Relaxed crystal structures

Zn2CoO3 (Cmc21), relaxed in r2SCAN:
{"group": "Cmc2_1", "cell": {"a": 9.698, "b": 5.599, "c": 5.214}, "sites": [["Zn", "8b", 0.1668, 0.3346, 0], ["Co", "4a", 0, 0.1637, 0.5006], ["O", "8b", 0.1668, 0.3325, 0.379], ["O", "4a", 0, 0.1685, 0.8789]]}

Be2MnO3 (Cmc21), relaxed in r2SCAN:
{"group": "Cmc2_1", "cell": {"a": 8.81, "b": 5.054, "c": 4.57}, "sites": [["Be", "8b", 0.1764, 0.3446, 0], ["Mn", "4a", 0, 0.1743, 0.4802], ["O", "8b", 0.1989, 0.3597, 0.3581], ["O", "4a", 0, 0.2328, 0.9338]]}

Be2CoO3 (Cmc21), relaxed in r2SCAN:
{"group": "Cmc2_1", "cell": {"a": 8.661, "b": 4.973, "c": 4.561}, "sites": [["Be", "8b", 0.1741, 0.3408, 0], ["Co", "4a", 0, 0.1778, 0.489], ["O", "8b", 0.1926, 0.3562, 0.3597], ["O", "4a", 0, 0.2186, 0.9256]]}

Be2CoO3 (Cc), relaxed in r2SCAN:
{"group": "Cc", "cell": {"a": 4.941, "b": 8.644, "c": 4.841, "beta": 107.84}, "sites": [["Co", "4a", 0, 0.0818, 0], ["Be", "4a", 0.0009, 0.4149, -0.0089], ["Be", "4a", -0.0057, 0.7404, -0.0106], ["O", "4a", 0.4164, 0.0781, 0.1301], ["O", "4a", 0.3443, 0.3887, 0.0894], ["O", "4a", 0.3528, 0.7713, 0.1235]]}

Mg2CoO3 (Immm), relaxed in r2SCAN:
{"group": "Immm", "cell": {"a": 2.95, "b": 8.866, "c": 4.292}, "sites": [["Co", "2a", 0, 0, 0], ["Mg", "4g", 0, 0.3368, 0], ["O", "2c", 0.5, 0.5, 0], ["O", "4h", 0, 0.3312, 0.5]]}

Be2MnO3 (Cc), relaxed in r2SCAN:
{"group": "Cc", "cell": {"a": 5.011, "b": 8.778, "c": 4.849, "beta": 107.36}, "sites": [["Mn", "4a", 0, 0.079, 0], ["Be", "4a", -0.0008, 0.4137, -0.0177], ["Be", "4a", -0.0109, 0.7386, -0.0196], ["O", "4a", 0.422, 0.0772, 0.121], ["O", "4a", 0.3348, 0.3823, 0.0804], ["O", "4a", 0.3439, 0.7748, 0.1124]]}

Be2FeO3 (Cm), relaxed in r2SCAN:
{"group": "Cm", "cell": {"a": 5.025, "b": 8.757, "c": 4.493, "beta": 92.38}, "sites": [["Be", "4b", 0, 0.1741, 0], ["Be", "4b", 0.1954, 0.3247, 0.4933], ["Fe", "2a", 0.1978, 0, 0.5822], ["Fe", "2a", 0.5079, 0, 0.0127], ["O", "2a", 0.1163, 0, 0.0837], ["O", "2a", 0.5852, 0, 0.5589], ["O", "4b", 0.1986, 0.307, 0.1299], ["O", "4b", 0.4939, 0.3038, 0.635]]}

Be2MnO3 (Cc), relaxed in r2SCAN:
{"group": "Cc", "cell": {"a": 8.792, "b": 5.081, "c": 5.316, "beta": 120.78}, "sites": [["Mn", "4a", -0.003, 0.0805, -0.01], ["Be", "4a", 0.3407, 0.0648, 0.0222], ["Be", "4a", 0.6664, 0.0828, 0.0303], ["O", "4a", 0.1688, 0.1224, 0.4194], ["O", "4a", 0.4623, 0.0289, 0.3854], ["O", "4a", 0.7719, 0.1156, 0.4158]]}

Be2MnO3 (Imm2), relaxed in r2SCAN:
{"group": "Imm2", "cell": {"a": 2.788, "b": 8.681, "c": 4.186}, "sites": [["Mn", "2a", 0, 0, 0], ["Be", "4d", 0, 0.327, 0.0049], ["O", "2b", 0, 0.5, 0.8425], ["O", "4d", 0, 0.194, 0.7224]]}
